Relaxed point defects in Pt2PaIn (P63/mmc)

Each is one defect in a periodic cell, named by the atoms that it adds and removes. Nearby atoms may have rearranged, and its site needn't be the most stable one. Unless it was free, the lattice is the bulk crystal's, which may come from another functional.

One interstitial He atom (HeIn16Pa16Pt32), relaxed in r2SCAN with the lattice free:
65
Lattice="4.5765 7.9267 0 4.5765 -7.9267 0 0 0 -18.043" pbc="T T T"
In 2.316 -3.986 -18.03
Pt 4.606 -2.664 -17.229
Pt 2.316 1.298 -17.238
Pt 6.893 1.296 -17.229
Pt 4.603 5.262 -17.229
Pa 4.622 -5.318 -15.802
Pa 2.316 -1.324 -15.802
Pa 6.893 -1.344 -15.795
Pa 4.587 2.609 -15.802
Pt 4.625 -2.654 -14.36
Pt 2.316 1.298 -14.371
Pt 6.893 1.275 -14.36
Pt 4.584 5.273 -14.36
In 2.316 -3.986 -13.771
In 0.033 -0.02 -13.535
In 4.599 -0.02 -13.535
In 2.316 3.934 -13.535
Pt 4.603 -5.307 -12.721
Pt 2.316 -1.346 -12.721
Pt 6.893 -1.344 -12.714
Pt 4.606 2.62 -12.721
He 2.316 -3.986 -11.282
Pa 4.6 -2.668 -11.282
Pa 2.316 1.298 -11.282
Pa 6.893 1.304 -11.282
Pa 4.61 5.259 -11.282
Pt 6.893 -1.344 -9.85
Pt 4.603 -5.307 -9.843
Pt 2.316 -1.346 -9.843
Pt 4.606 2.62 -9.843
In 0.033 -0.02 -9.029
In 4.599 -0.02 -9.029
In 2.316 3.934 -9.029
In 2.316 -3.986 -8.793
Pt 4.625 -2.654 -8.204
Pt 2.316 1.298 -8.193
Pt 6.893 1.275 -8.204
Pt 4.584 5.273 -8.204
Pa 4.622 -5.318 -6.762
Pa 2.316 -1.324 -6.762
Pa 6.893 -1.344 -6.769
Pa 4.587 2.609 -6.762
Pt 4.606 -2.664 -5.335
Pt 2.316 1.298 -5.326
Pt 6.893 1.296 -5.335
Pt 4.603 5.262 -5.335
In 2.316 -3.986 -4.534
In 0.026 -0.024 -4.506
In 4.607 -0.024 -4.506
In 2.316 3.943 -4.506
Pt 4.602 -5.306 -3.692
Pt 2.316 -1.347 -3.692
Pt 6.893 -1.344 -3.692
Pt 4.607 2.621 -3.692
Pa 4.602 -2.667 -2.261
Pa 2.316 1.298 -2.261
Pa 6.893 1.302 -2.261
Pa 4.608 5.26 -2.261
Pt 4.602 -5.306 -0.829
Pt 2.316 -1.347 -0.829
Pt 6.893 -1.344 -0.829
Pt 4.607 2.621 -0.829
In 0.026 -0.024 -0.015
In 4.607 -0.024 -0.015
In 2.316 3.943 -0.015
